Relaxed structures: Fm-3m NaI(110) on Cm B4C(010)

4 cells of NaI(110) on 3 of B4C(010), with [1-12] along [101]; the film is strained by +4.0% and −3.2% in the plane and +0.4% along its normal. The learned potential PET-MAD placed the film on the substrate, for up to three pairs of terminations. DFT then relaxed up to 6 Å on each side of the interface, with the rest of the substrate held and the rest of the film rigid, and the same atoms of each slab alone.

The interface (216 B, 54 C, 32 I and 32 Na atoms), relaxed in r2SCAN+rVV10:
334
Lattice="0.8306 7.6664 0 -15.1239 0 0 0 0 48" pbc="T T F"
B -13.189 0.155 6.727
B -8.148 0.155 6.727
B -3.107 0.155 6.727
B -13.478 1.666 6.976
B -8.437 1.666 6.976
B -3.396 1.666 6.976
B -14.651 0.518 7.356
B -9.61 0.518 7.356
B -4.569 0.518 7.356
B -12.177 6.344 7.469
B -7.136 6.344 7.469
B -2.095 6.344 7.469
B -12.078 1.214 7.821
B -7.037 1.214 7.821
B -1.996 1.214 7.821
C -12.891 2.494 8.121
C -7.85 2.494 8.121
C -2.809 2.494 8.121
C -10.808 0.466 8.213
C -5.767 0.466 8.213
C -0.726 0.466 8.213
B -12.223 3.897 8.277
B -7.181 3.897 8.277
B -2.14 3.897 8.277
C -13.074 5.29 8.273
C -8.033 5.29 8.273
C -2.992 5.29 8.273
B -10.648 6.657 8.266
B -5.606 6.657 8.266
B -0.565 6.657 8.266
B -9.688 5.214 8.386
B -4.647 5.214 8.386
B 0.395 5.214 8.386
B -10.693 4.025 9.15
B -5.651 4.025 9.15
B -0.61 4.025 9.15
B -12.159 6.535 9.222
B -7.118 6.535 9.222
B -2.076 6.535 9.222
B -10.07 1.012 9.571
B -5.028 1.012 9.571
B 0.013 1.012 9.571
B -13.561 1.953 9.56
B -8.519 1.953 9.56
B -3.478 1.953 9.56
B -12.161 4.85 9.729
B -7.12 4.85 9.729
B -2.079 4.85 9.729
B -10.693 5.741 9.738
B -5.651 5.741 9.738
B -0.61 5.741 9.738
B -13.591 0.205 10.108
B -8.549 0.205 10.108
B -3.508 0.205 10.108
B -10.067 2.73 10.092
B -5.026 2.73 10.092
B 0.015 2.73 10.092
B -10.089 0.014 11.017
B -5.047 0.014 11.017
B -0.006 0.014 11.017
B -12.58 1.423 10.997
B -7.539 1.423 10.997
B -2.498 1.423 10.997
C -10.943 1.492 10.997
C -5.902 1.492 10.997
C -0.86 1.492 10.997
B -13.555 2.927 11.014
B -8.513 2.927 11.014
B -3.472 2.927 11.014
C -9.975 6.282 11.046
C -4.933 6.282 11.046
C 0.108 6.282 11.046
C -12.891 4.367 11.056
C -7.85 4.367 11.056
C -2.809 4.367 11.056
B -13.966 5.31 11.057
B -8.925 5.31 11.057
B -3.884 5.31 11.057
B -13.594 0.189 11.924
B -8.553 0.189 11.924
B -3.511 0.189 11.924
B -10.053 2.734 11.916
B -5.011 2.734 11.916
B 0.03 2.734 11.916
B -13.588 1.923 12.438
B -8.547 1.923 12.438
B -3.506 1.923 12.438
B -12.149 4.849 12.375
B -7.108 4.849 12.375
B -2.067 4.849 12.375
B -10.652 5.756 12.389
B -5.611 5.756 12.389
B -0.57 5.756 12.389
B -10.044 1.016 12.452
B -5.003 1.016 12.452
B 0.039 1.016 12.452
B -10.658 4.022 12.903
B -5.617 4.022 12.903
B -0.575 4.022 12.903
B -12.158 6.567 12.911
B -7.117 6.567 12.911
B -2.075 6.567 12.911
C -10.776 0.557 13.811
C -5.735 0.557 13.811
C -0.693 0.557 13.811
B -11.865 1.486 13.811
B -6.824 1.486 13.811
B -1.782 1.486 13.811
C -12.928 2.435 13.811
C -7.887 2.435 13.811
C -2.846 2.435 13.811
B -12.188 3.832 13.811
B -7.147 3.832 13.811
B -2.106 3.832 13.811
C -13.044 5.339 13.811
B -9.655 5.252 13.811
C -8.003 5.339 13.811
B -4.614 5.252 13.811
C -2.962 5.339 13.811
B 0.427 5.252 13.811
B -10.62 6.772 13.811
B -5.578 6.772 13.811
B -0.537 6.772 13.811
B -10.658 4.022 14.72
B -5.617 4.022 14.72
B -0.575 4.022 14.72
B -12.158 6.567 14.712
B -7.117 6.567 14.712
B -2.075 6.567 14.712
B -10.044 1.016 15.171
B -5.003 1.016 15.171
B 0.039 1.016 15.171
B -13.588 1.923 15.185
B -8.547 1.923 15.185
B -3.506 1.923 15.185
B -12.149 4.849 15.248
B -7.108 4.849 15.248
B -2.067 4.849 15.248
B -10.652 5.756 15.234
B -5.611 5.756 15.234
B -0.57 5.756 15.234
B -13.594 0.189 15.698
B -8.553 0.189 15.698
B -3.511 0.189 15.698
B -10.053 2.734 15.707
B -5.011 2.734 15.707
B 0.03 2.734 15.707
B -12.591 1.418 16.607
B -7.55 1.418 16.607
B -2.509 1.418 16.607
C -10.939 1.506 16.607
C -5.897 1.506 16.607
C -0.856 1.506 16.607
B -13.556 2.938 16.607
B -8.514 2.938 16.607
B -3.473 2.938 16.607
C -12.881 4.39 16.607
C -7.84 4.39 16.607
C -2.799 4.39 16.607
B -13.97 5.319 16.607
B -8.929 5.319 16.607
B -3.888 5.319 16.607
C -9.992 6.268 16.607
C -4.951 6.268 16.607
C 0.09 6.268 16.607
B -9.252 7.665 16.607
B -4.211 7.665 16.607
B 0.83 7.665 16.607
B -13.594 0.189 17.516
B -8.553 0.189 17.516
B -3.511 0.189 17.516
B -10.053 2.734 17.507
B -5.011 2.734 17.507
B 0.03 2.734 17.507
B -10.044 1.016 18.044
B -5.003 1.016 18.044
B 0.039 1.016 18.044
B -13.588 1.923 18.03
B -8.547 1.923 18.03
B -3.506 1.923 18.03
B -12.149 4.849 17.966
B -7.108 4.849 17.966
B -2.067 4.849 17.966
B -10.652 5.756 17.98
B -5.611 5.756 17.98
B -0.57 5.756 17.98
B -10.658 4.022 18.494
B -5.617 4.022 18.494
B -0.575 4.022 18.494
B -12.158 6.567 18.503
B -7.117 6.567 18.503
B -2.075 6.567 18.503
C -10.807 0.538 19.355
C -5.764 0.544 19.359
C -0.721 0.539 19.362
B -11.894 1.471 19.381
B -6.849 1.477 19.371
B -1.8 1.477 19.38
C -12.92 2.456 19.382
C -7.876 2.461 19.38
C -2.832 2.459 19.384
B -12.191 3.848 19.408
B -7.146 3.852 19.409
B -2.103 3.852 19.414
C -13.044 5.34 19.416
B -9.652 5.261 19.418
C -8.003 5.34 19.419
B -4.608 5.264 19.417
C -2.96 5.342 19.423
B 0.433 5.26 19.422
B -10.628 6.761 19.408
B -5.585 6.764 19.405
B -0.54 6.759 19.417
B -10.663 4.044 20.308
B -0.57 4.04 20.309
B -5.617 4.055 20.309
B -12.17 6.562 20.331
B -7.126 6.563 20.326
B -2.081 6.561 20.333
B -10.063 1.012 20.667
B -5.014 1.024 20.67
B 0.032 1.01 20.677
B -13.623 1.889 20.694
B -8.593 1.903 20.68
B -3.544 1.913 20.694
B -12.177 4.855 20.86
B -7.131 4.856 20.865
B -2.082 4.853 20.877
B -10.62 5.776 20.861
B -5.575 5.785 20.856
B -0.529 5.765 20.886
B -8.594 0.192 21.247
B -3.549 0.2 21.248
B -10.052 2.702 21.17
B -4.996 2.724 21.179
B 0.058 2.705 21.17
B -13.638 0.186 21.26
B -10.106 0.061 22.137
B -5.067 0.072 22.131
B -12.646 1.373 22.084
C -10.995 1.447 22.122
B -7.606 1.372 22.051
B -2.558 1.38 22.062
C -5.962 1.457 22.13
B -0.049 0.064 22.154
C -0.921 1.45 22.158
B -13.591 2.805 22.182
B -8.573 2.816 22.154
B -3.512 2.835 22.182
C -12.887 4.316 22.245
C -7.829 4.297 22.26
C -2.765 4.324 22.283
C -9.92 6.31 22.302
C -4.87 6.327 22.291
C 0.143 6.299 22.334
B -14.152 5.032 22.738
B -9.073 5.034 22.734
B -4.013 5.074 22.761
B -10.126 2.531 22.917
B -5.125 2.57 22.919
B -0.11 2.649 22.907
B -6.609 4.196 23.137
B -11.677 4.261 23.112
B -1.52 4.259 23.141
B -10.51 5.496 23.444
B -5.499 5.473 23.381
B -5.126 4.022 23.731
B -0.356 5.636 23.667
B -10.229 3.997 23.765
B -0.104 4.024 23.81
Na -13.129 2.825 25.51
Na -1.999 2.164 25.596
I -0.093 6.923 25.569
I -11.521 0.218 25.789
I -7.549 2.38 26.005
Na -5.161 7.337 26.145
Na -9.127 5.126 26.155
I -3.506 4.637 26.347
I 0.044 2.49 28.033
Na -9.633 1.443 28.085
I -11.299 4.265 28.095
Na -12.637 7.234 28.105
I -3.936 0.707 28.192
Na -5.617 3.433 28.245
I -7.178 6.291 28.243
Na -1.504 5.494 28.329
Na -1.988 1.62 30.448
I 0.477 6.37 30.442
I -11.564 0.545 30.452
I -7.615 2.489 30.481
Na -13.149 3.408 30.459
I -3.57 4.458 30.547
Na -9.2 5.321 30.457
Na -5.136 7.329 30.467
I -4.001 0.603 32.747
Na -9.568 1.561 32.747
I -0.012 2.52 32.747
Na -5.58 3.478 32.747
I -11.147 4.436 32.747
Na -1.591 5.395 32.747
I -7.159 6.353 32.747
Na -12.726 7.311 32.747
I -11.562 0.603 35.013
Na -2.006 1.561 35.013
I -7.574 2.52 35.013
Na -13.141 3.478 35.013
I -3.585 4.436 35.013
Na -9.153 5.395 35.013
I 0.403 6.353 35.013
Na -5.164 7.311 35.013
I -4.001 0.603 37.279
Na -9.568 1.561 37.279
I -0.012 2.52 37.279
Na -5.58 3.478 37.279
I -11.147 4.436 37.279
Na -1.591 5.395 37.279
I -7.159 6.353 37.279
Na -12.726 7.311 37.279
I -11.561 0.603 39.511
I -7.572 2.52 39.511
I -3.584 4.436 39.511
I 0.405 6.353 39.511
Na -2.002 1.561 39.632
Na -13.137 3.478 39.632
Na -9.149 5.394 39.632
Na -5.16 7.311 39.632
Na -9.566 1.563 41.593
Na -5.578 3.479 41.593
Na -1.589 5.396 41.593
Na -12.724 7.312 41.593
I -3.998 0.6 41.831
I -0.009 2.516 41.831
I -11.144 4.433 41.831
I -7.156 6.349 41.831

The strained slab of Fm-3m NaI(110) alone (32 I and 32 Na atoms), relaxed in r2SCAN+rVV10:
64
Lattice="0.8306 7.6664 0 -15.1239 0 0 0 0 30.24" pbc="T T F"
I -12.118 1.517 7.175
I -8.129 3.433 7.175
I -4.141 5.35 7.175
I -0.152 7.267 7.175
Na -6.55 0.562 7.434
Na -2.561 2.478 7.434
Na -13.697 4.395 7.434
Na -9.708 6.312 7.434
Na -14.113 0.561 9.367
Na -10.124 2.478 9.367
Na -6.136 4.394 9.367
Na -2.147 6.311 9.367
I -4.557 1.521 9.518
I -0.569 3.438 9.518
I -11.704 5.354 9.518
I -7.715 7.271 9.518
I -12.119 1.521 11.715
I -8.131 3.438 11.715
I -4.142 5.355 11.715
I -0.153 7.271 11.715
Na -6.553 0.561 11.768
Na -2.564 2.477 11.768
Na -13.699 4.394 11.768
Na -9.711 6.311 11.768
Na -14.116 0.564 13.981
I -4.56 1.523 13.981
Na -10.127 2.481 13.981
I -0.571 3.439 13.981
Na -6.139 4.397 13.981
I -11.706 5.356 13.981
Na -2.15 6.314 13.981
I -7.718 7.272 13.981
Na -6.554 0.564 16.247
I -12.122 1.523 16.247
Na -2.565 2.481 16.247
I -8.133 3.439 16.247
Na -13.701 4.397 16.247
I -4.144 5.356 16.247
Na -9.712 6.314 16.247
I -0.156 7.272 16.247
Na -14.116 0.564 18.513
I -4.56 1.523 18.513
Na -10.127 2.481 18.513
I -0.571 3.439 18.513
Na -6.139 4.397 18.513
I -11.706 5.356 18.513
Na -2.15 6.314 18.513
I -7.718 7.272 18.513
I -12.12 1.523 20.744
I -8.132 3.439 20.744
I -4.143 5.356 20.744
I -0.154 7.272 20.744
Na -6.55 0.564 20.866
Na -2.561 2.481 20.866
Na -13.697 4.397 20.866
Na -9.708 6.314 20.866
Na -14.114 0.566 22.827
Na -10.126 2.482 22.827
Na -6.137 4.399 22.827
Na -2.148 6.315 22.827
I -4.557 1.519 23.065
I -0.568 3.436 23.065
I -11.703 5.352 23.065
I -7.715 7.269 23.065

The interface (216 B, 54 C, 32 I and 32 Na atoms), relaxed in r2SCAN+rVV10:
334
Lattice="0.8306 7.6664 0 -15.1239 0 0 0 0 48" pbc="T T F"
B -12.12 4.873 6.816
B -7.078 4.873 6.816
B -2.037 4.873 6.816
B -10.714 5.702 6.808
B -5.673 5.702 6.808
B -0.632 5.702 6.808
B -10.716 4.168 7.342
B -5.674 4.168 7.342
B -0.633 4.168 7.342
B -12.113 6.408 7.352
B -7.071 6.408 7.352
B -2.03 6.408 7.352
B -11.825 1.477 7.87
B -6.783 1.477 7.87
B -1.742 1.477 7.87
B -12.228 3.764 8.118
B -7.187 3.764 8.118
B -2.145 3.764 8.118
C -13.065 5.303 8.148
B -9.62 5.272 8.129
C -8.024 5.303 8.148
B -4.579 5.272 8.129
C -2.983 5.303 8.148
B 0.462 5.272 8.129
B -10.565 6.823 8.104
B -5.524 6.823 8.104
B -0.483 6.823 8.104
C -10.816 0.559 8.23
C -5.774 0.559 8.23
C -0.733 0.559 8.23
C -12.85 2.388 8.222
C -7.809 2.388 8.222
C -2.768 2.388 8.222
B -10.659 4.009 9.065
B -5.618 4.009 9.065
B -0.577 4.009 9.065
B -12.153 6.585 9.062
B -7.111 6.585 9.062
B -2.07 6.585 9.062
B -10.041 1.019 9.479
B -5 1.019 9.479
B 0.041 1.019 9.479
B -13.591 1.908 9.486
B -8.55 1.908 9.486
B -3.508 1.908 9.486
B -12.164 4.847 9.568
B -7.123 4.847 9.568
B -2.081 4.847 9.568
B -10.648 5.761 9.552
B -5.606 5.761 9.552
B -0.565 5.761 9.552
B -13.601 0.198 10.029
B -8.56 0.198 10.029
B -3.519 0.198 10.029
B -10.046 2.723 10.036
B -5.004 2.723 10.036
B 0.037 2.723 10.036
B -10.086 0.007 10.925
B -5.045 0.007 10.925
B -0.004 0.007 10.925
B -12.582 1.413 10.928
B -7.541 1.413 10.928
B -2.5 1.413 10.928
C -10.943 1.499 10.934
C -5.901 1.499 10.934
C -0.86 1.499 10.934
B -13.553 2.926 10.921
B -8.512 2.926 10.921
B -3.47 2.926 10.921
C -12.869 4.381 10.928
C -7.828 4.381 10.928
C -2.786 4.381 10.928
C -9.982 6.261 10.921
C -4.94 6.261 10.921
C 0.101 6.261 10.921
B -13.949 5.317 10.972
B -8.908 5.317 10.972
B -3.867 5.317 10.972
B -13.594 0.189 11.834
B -8.553 0.189 11.834
B -3.511 0.189 11.834
B -10.053 2.734 11.825
B -5.011 2.734 11.825
B 0.03 2.734 11.825
B -13.588 1.923 12.348
B -8.547 1.923 12.348
B -3.506 1.923 12.348
B -12.149 4.849 12.285
B -7.108 4.849 12.285
B -2.067 4.849 12.285
B -10.652 5.756 12.299
B -5.611 5.756 12.299
B -0.57 5.756 12.299
B -10.044 1.016 12.362
B -5.003 1.016 12.362
B 0.039 1.016 12.362
B -10.658 4.022 12.812
B -5.617 4.022 12.812
B -0.575 4.022 12.812
B -12.158 6.567 12.821
B -7.117 6.567 12.821
B -2.075 6.567 12.821
C -10.776 0.557 13.721
C -5.735 0.557 13.721
C -0.693 0.557 13.721
B -11.865 1.486 13.721
B -6.824 1.486 13.721
B -1.782 1.486 13.721
C -12.928 2.435 13.721
C -7.887 2.435 13.721
C -2.846 2.435 13.721
B -12.188 3.832 13.721
B -7.147 3.832 13.721
B -2.106 3.832 13.721
C -13.044 5.339 13.721
B -9.655 5.252 13.721
C -8.003 5.339 13.721
B -4.614 5.252 13.721
C -2.962 5.339 13.721
B 0.427 5.252 13.721
B -10.62 6.772 13.721
B -5.578 6.772 13.721
B -0.537 6.772 13.721
B -10.658 4.022 14.63
B -5.617 4.022 14.63
B -0.575 4.022 14.63
B -12.158 6.567 14.621
B -7.117 6.567 14.621
B -2.075 6.567 14.621
B -10.044 1.016 15.08
B -5.003 1.016 15.08
B 0.039 1.016 15.08
B -13.588 1.923 15.094
B -8.547 1.923 15.094
B -3.506 1.923 15.094
B -10.652 5.756 15.144
B -5.611 5.756 15.144
B -0.57 5.756 15.144
B -12.149 4.849 15.157
B -7.108 4.849 15.157
B -2.067 4.849 15.157
B -13.594 0.189 15.608
B -8.553 0.189 15.608
B -3.511 0.189 15.608
B -10.053 2.734 15.617
B -5.011 2.734 15.617
B 0.03 2.734 15.617
B -12.591 1.418 16.517
B -7.55 1.418 16.517
B -2.509 1.418 16.517
C -10.939 1.506 16.517
C -5.897 1.506 16.517
C -0.856 1.506 16.517
B -13.556 2.938 16.517
B -8.514 2.938 16.517
B -3.473 2.938 16.517
C -12.881 4.39 16.517
C -7.84 4.39 16.517
C -2.799 4.39 16.517
B -13.97 5.319 16.517
B -8.929 5.319 16.517
B -3.888 5.319 16.517
C -9.992 6.268 16.517
C -4.951 6.268 16.517
C 0.09 6.268 16.517
B -9.252 7.665 16.517
B -4.211 7.665 16.517
B 0.83 7.665 16.517
B -13.594 0.189 17.425
B -8.553 0.189 17.425
B -3.511 0.189 17.425
B -10.053 2.734 17.417
B -5.011 2.734 17.417
B 0.03 2.734 17.417
B -13.588 1.923 17.939
B -8.547 1.923 17.939
B -3.506 1.923 17.939
B -12.149 4.849 17.876
B -7.108 4.849 17.876
B -2.067 4.849 17.876
B -10.652 5.756 17.89
B -5.611 5.756 17.89
B -0.57 5.756 17.89
B -10.044 1.016 17.953
B -5.003 1.016 17.953
B 0.039 1.016 17.953
B -10.658 4.022 18.404
B -5.617 4.022 18.404
B -0.575 4.022 18.404
B -12.158 6.567 18.412
B -7.117 6.567 18.412
B -2.075 6.567 18.412
C -10.78 0.55 19.307
C -5.741 0.551 19.3
C -0.695 0.556 19.309
B -11.864 1.488 19.303
B -6.834 1.483 19.294
B -1.788 1.486 19.297
C -12.927 2.443 19.314
C -7.889 2.442 19.31
C -2.847 2.441 19.317
B -12.188 3.844 19.32
B -7.151 3.845 19.317
B -2.109 3.845 19.319
B -9.655 5.246 19.319
C -13.047 5.342 19.303
C -8.007 5.343 19.306
B -4.613 5.253 19.323
C -2.964 5.348 19.308
B 0.43 5.253 19.319
B -10.622 6.758 19.317
B -5.583 6.759 19.324
B -0.542 6.763 19.32
B -10.664 4.026 20.224
B -5.627 4.037 20.211
B -0.583 4.04 20.209
B -12.157 6.545 20.192
B -7.119 6.548 20.206
B -2.073 6.556 20.208
B -5.018 0.995 20.645
B -10.051 0.989 20.662
B 0.033 1.002 20.66
B -13.566 1.925 20.686
B -8.538 1.929 20.678
B -3.505 1.924 20.688
B -7.125 4.847 20.785
B -12.164 4.856 20.778
B -2.078 4.855 20.779
B -10.646 5.744 20.768
B -5.613 5.747 20.784
B -0.567 5.746 20.772
B -13.578 0.182 21.162
B -8.548 0.186 21.187
B -3.509 0.19 21.199
B -10.058 2.719 21.233
B -5.032 2.735 21.183
B 0.014 2.755 21.196
C -5.911 1.464 22.045
C -2.854 4.404 22.039
B -12.537 1.406 22.073
B -7.539 1.423 22.076
B -2.488 1.437 22.096
C -10.927 1.452 22.082
C -0.871 1.479 22.05
B -13.492 3.007 22.138
B -8.471 2.959 22.121
B -3.443 3.001 22.107
C -12.921 4.418 22.061
C -7.875 4.379 22.065
C -9.987 6.229 22.099
C -4.958 6.241 22.134
C 0.09 6.218 22.099
B 0.787 7.55 22.095
B -9.273 7.573 22.102
B -4.255 7.596 22.107
B -8.931 5.298 22.323
B -3.87 5.34 22.336
B -13.961 5.325 22.403
B -13.631 0.259 22.887
B -8.585 0.27 22.908
B -3.561 0.305 22.95
B -4.987 2.571 22.888
B 0.096 2.554 22.902
B -10.005 2.606 22.961
B -4.96 1.044 23.424
B 0.082 1.016 23.389
B -13.634 1.815 23.382
B -10.039 0.99 23.509
B -8.526 1.857 23.514
B -3.519 1.927 23.484
Na -11.323 5.021 23.992
Na -6.658 5.43 23.998
Na -3.392 6.008 24.985
I -11.076 0.286 25.381
I -7.545 2.488 25.428
I -2.712 2.879 25.421
I -13.985 5.188 25.699
Na -0.971 0.206 25.809
I -6.245 5.702 27.291
Na -9.039 0.907 27.724
Na -4.979 2.627 27.669
I -2.426 7.166 27.697
I -10.509 3.767 27.787
I -14.387 1.554 27.873
Na -0.704 4.336 27.936
Na -12.135 6.372 27.89
I -6.892 1.696 29.916
I -2.954 3.509 29.925
Na -8.46 4.621 29.864
Na -4.539 6.43 29.923
Na -1.309 0.657 30.022
Na -12.399 2.667 29.978
I -10.022 7.451 29.997
I -14.063 5.486 30.149
Na -8.893 0.709 32.273
I -14.461 1.668 32.273
Na -4.904 2.626 32.273
I -10.472 3.584 32.273
Na -0.916 4.543 32.273
I -6.483 5.501 32.273
Na -12.051 6.459 32.273
I -2.495 7.417 32.273
Na -1.331 0.709 34.539
I -6.899 1.668 34.539
Na -12.466 2.626 34.539
I -2.91 3.584 34.539
Na -8.478 4.543 34.539
I -14.045 5.501 34.539
Na -4.489 6.459 34.539
I -10.057 7.417 34.539
Na -8.893 0.709 36.805
I -14.461 1.668 36.805
Na -4.904 2.626 36.805
I -10.472 3.584 36.805
Na -0.916 4.543 36.805
I -6.483 5.501 36.805
Na -12.051 6.459 36.805
I -2.495 7.417 36.805
I -6.897 1.668 39.036
I -2.909 3.584 39.036
I -14.044 5.501 39.036
I -10.055 7.417 39.036
Na -1.327 0.709 39.158
Na -12.462 2.626 39.158
Na -8.474 4.542 39.158
Na -4.485 6.459 39.158
Na -8.891 0.711 41.119
Na -4.902 2.627 41.119
Na -0.914 4.544 41.119
Na -12.049 6.46 41.119
I -14.458 1.664 41.357
I -10.469 3.581 41.357
I -6.48 5.497 41.357
I -2.492 7.414 41.357
